Relaxed structures: P4/mmm CoPt(100) on P42/nmc HfO2(001)

4 cells of CoPt(100) on 3 of HfO2(001), with [001] along [100]; the film is strained by +0.1% and −4.0% in the plane and +2.1% along its normal. The learned potential PET-MAD placed the film on the substrate, for up to three pairs of terminations. DFT then relaxed up to 6 Å on each side of the interface, with the rest of the substrate held and the rest of the film rigid, and the same atoms of each slab alone.

The interface (20 Co, 21 Hf, 42 O and 20 Pt atoms), relaxed in r2SCAN+rVV10:
103
Lattice="3.5642 0 0 0 10.6927 0 0 0 44.8" pbc="T T F"
O 1.755 0.008 6.713
O 1.755 3.572 6.713
O 1.755 7.136 6.713
Hf 1.76 1.789 7.657
Hf 1.76 5.354 7.657
Hf 1.76 8.918 7.657
O 3.543 1.791 8.591
O 3.543 5.355 8.591
O 3.543 8.92 8.591
O 1.761 0.007 9.322
O 1.761 3.571 9.322
O 1.761 7.135 9.322
Hf 3.541 0.001 10.295
Hf 3.541 3.565 10.295
Hf 3.541 7.129 10.295
O 3.56 1.783 11.294
O 3.56 5.347 11.294
O 3.56 8.911 11.294
O 1.784 0 11.892
O 1.784 3.564 11.892
O 1.784 7.129 11.892
Hf 1.782 1.782 12.905
Hf 1.782 5.346 12.905
Hf 1.782 8.911 12.905
O 0 1.782 13.943
O 0 5.346 13.943
O 0 8.911 13.943
O 1.782 0 14.443
O 1.782 3.564 14.443
O 1.782 7.128 14.443
Hf 0 0 15.481
Hf 0 3.564 15.481
Hf 0 7.128 15.481
O 0 1.782 16.52
O 0 5.346 16.52
O 0 8.911 16.52
O 1.782 0 17.019
O 1.782 3.564 17.019
O 1.782 7.128 17.019
Hf 1.782 1.782 18.057
Hf 1.782 5.346 18.057
Hf 1.782 8.911 18.057
O 3.557 1.78 19.081
O 3.555 5.352 19.068
O 3.557 8.927 19.082
O 1.741 3.557 19.633
O 1.74 7.151 19.633
O 1.764 0.008 19.683
Hf 3.536 3.545 20.64
Hf 3.536 7.162 20.642
Hf 0.004 0.005 20.673
O 3.297 5.353 21.59
O 3.322 1.764 21.658
O 3.323 8.941 21.661
O 1.432 3.567 22.298
O 1.432 7.139 22.298
O 1.414 0.005 22.466
Hf 1.345 5.353 23.2
Hf 1.287 1.815 23.354
Hf 1.285 8.889 23.364
O 3.081 2.413 24.139
O 3.135 5.337 24.14
O 3.079 8.268 24.134
Co 3.039 3.929 25.628
Co 3.036 6.753 25.628
Co 3.036 1.189 25.683
Co 3.036 9.492 25.681
Pt 1.255 5.334 26.922
Pt 1.252 2.652 26.962
Pt 1.253 8.009 26.964
Pt 1.253 10.677 27.014
Co 3.031 4.032 28.331
Co 3.03 6.687 28.337
Co 3.029 1.363 28.363
Co 3.029 9.361 28.369
Pt 1.243 0.052 29.71
Pt 1.243 2.729 29.704
Pt 1.244 5.398 29.699
Pt 1.244 8.068 29.706
Co 3.025 1.395 31.056
Co 3.025 4.068 31.056
Co 3.025 6.741 31.056
Co 3.025 9.414 31.056
Pt 1.243 0.058 32.421
Pt 1.243 2.731 32.421
Pt 1.243 5.404 32.421
Pt 1.243 8.077 32.421
Co 3.025 1.395 33.786
Co 3.025 4.068 33.786
Co 3.025 6.741 33.786
Co 3.025 9.414 33.786
Pt 1.243 0.058 35.15
Pt 1.243 2.731 35.15
Pt 1.243 5.404 35.15
Pt 1.243 8.077 35.15
Co 3.025 1.395 36.515
Co 3.025 4.068 36.515
Co 3.025 6.741 36.515
Co 3.025 9.414 36.515
Pt 1.243 0.058 37.88
Pt 1.243 2.731 37.88
Pt 1.243 5.404 37.88
Pt 1.243 8.077 37.88

The strained slab of P4/mmm CoPt(100) alone (20 Co and 20 Pt atoms), relaxed in r2SCAN+rVV10:
40
Lattice="3.5642 0 0 0 10.6927 0 0 0 25.6" pbc="T T F"
Co 2.716 1.346 6.861
Co 2.716 4.017 6.861
Co 2.716 6.692 6.861
Co 2.716 9.363 6.861
Pt 0.934 0.025 7.995
Pt 0.934 2.701 8.007
Pt 0.934 5.371 7.995
Pt 0.934 8.047 8.007
Co 2.716 1.354 9.43
Co 2.716 4.029 9.419
Co 2.716 6.7 9.43
Co 2.716 9.376 9.419
Pt 0.934 0.009 10.773
Pt 0.934 2.695 10.775
Pt 0.934 5.356 10.773
Pt 0.934 8.041 10.775
Co 2.716 1.351 12.118
Co 2.716 4.024 12.118
Co 2.716 6.697 12.118
Co 2.716 9.37 12.118
Pt 0.934 0.014 13.482
Pt 0.934 2.687 13.482
Pt 0.934 5.36 13.482
Pt 0.934 8.034 13.482
Co 2.716 1.351 14.847
Co 2.716 4.024 14.847
Co 2.716 6.697 14.847
Co 2.716 9.37 14.847
Pt 0.934 0.014 16.212
Pt 0.934 2.687 16.212
Pt 0.934 5.36 16.212
Pt 0.934 8.034 16.212
Co 2.716 1.351 17.576
Co 2.716 4.024 17.576
Co 2.716 6.697 17.576
Co 2.716 9.37 17.576
Pt 0.934 0.014 18.941
Pt 0.934 2.687 18.941
Pt 0.934 5.36 18.941
Pt 0.934 8.034 18.941

The interface (20 Co, 21 Hf, 42 O and 20 Pt atoms), relaxed in r2SCAN+rVV10:
103
Lattice="3.5642 0 0 0 10.6927 0 0 0 44.8" pbc="T T F"
O 1.755 0.008 6.623
O 1.755 3.572 6.623
O 1.755 7.136 6.623
Hf 1.76 1.789 7.567
Hf 1.76 5.354 7.567
Hf 1.76 8.918 7.567
O 3.543 1.791 8.5
O 3.543 5.355 8.5
O 3.543 8.92 8.5
O 1.761 0.007 9.232
O 1.761 3.571 9.232
O 1.761 7.135 9.232
Hf 3.541 0.001 10.205
Hf 3.541 3.565 10.205
Hf 3.541 7.129 10.205
O 3.56 1.783 11.203
O 3.56 5.347 11.203
O 3.56 8.911 11.203
O 1.784 0 11.801
O 1.784 3.564 11.801
O 1.784 7.129 11.801
Hf 1.782 1.782 12.815
Hf 1.782 5.346 12.815
Hf 1.782 8.911 12.815
O 0 1.782 13.853
O 0 5.346 13.853
O 0 8.911 13.853
O 1.782 0 14.352
O 1.782 3.564 14.352
O 1.782 7.128 14.352
Hf 0 0 15.391
Hf 0 3.564 15.391
Hf 0 7.128 15.391
O 0 1.782 16.429
O 0 5.346 16.429
O 0 8.911 16.429
O 1.782 0 16.929
O 1.782 3.564 16.929
O 1.782 7.128 16.929
Hf 1.782 1.782 17.967
Hf 1.782 5.346 17.967
Hf 1.782 8.911 17.967
O 0.001 1.806 18.993
O 0.001 5.356 18.993
O 3.559 8.928 18.981
O 1.766 0.034 19.542
O 1.766 7.133 19.542
O 1.781 3.583 19.57
Hf 3.548 0.043 20.56
Hf 0.017 3.579 20.567
Hf 3.548 7.114 20.561
O 3.496 8.926 21.515
O 3.42 1.825 21.569
O 3.419 5.334 21.569
O 1.687 0.02 22.17
O 1.688 7.139 22.17
O 1.615 3.58 22.288
Hf 1.612 8.926 23.074
Hf 1.786 1.796 23.216
Hf 1.793 5.363 23.217
O 3.553 1.274 24.031
O 3.559 5.888 24.032
O 3.397 8.929 24.022
Pt 2.47 3.587 25.733
Pt 2.719 0.952 25.947
Pt 2.72 6.219 25.946
Pt 2.724 8.932 25.985
Co 0.868 2.321 27.23
Co 0.871 4.857 27.244
Co 0.933 7.574 27.283
Co 0.929 10.287 27.294
Pt 2.664 0.919 28.603
Pt 2.664 3.584 28.622
Pt 2.667 6.249 28.604
Pt 2.681 8.931 28.622
Co 0.884 2.257 29.977
Co 0.885 4.909 29.977
Co 0.889 7.588 29.987
Co 0.892 10.274 29.982
Pt 2.67 0.907 31.331
Pt 2.67 3.581 31.331
Pt 2.67 6.254 31.331
Pt 2.67 8.927 31.331
Co 0.888 2.244 32.695
Co 0.888 4.917 32.695
Co 0.888 7.59 32.695
Co 0.888 10.264 32.695
Pt 2.67 0.907 34.06
Pt 2.67 3.581 34.06
Pt 2.67 6.254 34.06
Pt 2.67 8.927 34.06
Co 0.888 2.244 35.425
Co 0.888 4.917 35.425
Co 0.888 7.59 35.425
Co 0.888 10.264 35.425
Pt 2.67 0.907 36.789
Pt 2.67 3.581 36.789
Pt 2.67 6.254 36.789
Pt 2.67 8.927 36.789
Co 0.888 2.244 38.154
Co 0.888 4.917 38.154
Co 0.888 7.59 38.154
Co 0.888 10.264 38.154

The strained slab of P4/mmm CoPt(100) alone (20 Co and 20 Pt atoms), relaxed in r2SCAN+rVV10:
40
Lattice="3.5642 0 0 0 10.6927 0 0 0 25.6" pbc="T T F"
Pt 2.642 0.914 6.735
Pt 2.642 3.587 6.735
Pt 2.642 6.26 6.735
Pt 2.642 8.933 6.735
Co 0.86 2.251 8.028
Co 0.86 4.924 8.028
Co 0.86 7.597 8.028
Co 0.86 10.27 8.028
Pt 2.642 0.915 9.427
Pt 2.642 3.588 9.427
Pt 2.642 6.261 9.427
Pt 2.642 8.934 9.427
Co 0.86 2.251 10.802
Co 0.86 4.924 10.802
Co 0.86 7.597 10.802
Co 0.86 10.27 10.802
Pt 2.642 0.914 12.118
Pt 2.642 3.587 12.118
Pt 2.642 6.261 12.118
Pt 2.642 8.934 12.118
Co 0.86 2.251 13.482
Co 0.86 4.924 13.482
Co 0.86 7.597 13.482
Co 0.86 10.27 13.482
Pt 2.642 0.914 14.847
Pt 2.642 3.587 14.847
Pt 2.642 6.261 14.847
Pt 2.642 8.934 14.847
Co 0.86 2.251 16.212
Co 0.86 4.924 16.212
Co 0.86 7.597 16.212
Co 0.86 10.27 16.212
Pt 2.642 0.914 17.576
Pt 2.642 3.587 17.576
Pt 2.642 6.261 17.576
Pt 2.642 8.934 17.576
Co 0.86 2.251 18.941
Co 0.86 4.924 18.941
Co 0.86 7.597 18.941
Co 0.86 10.27 18.941
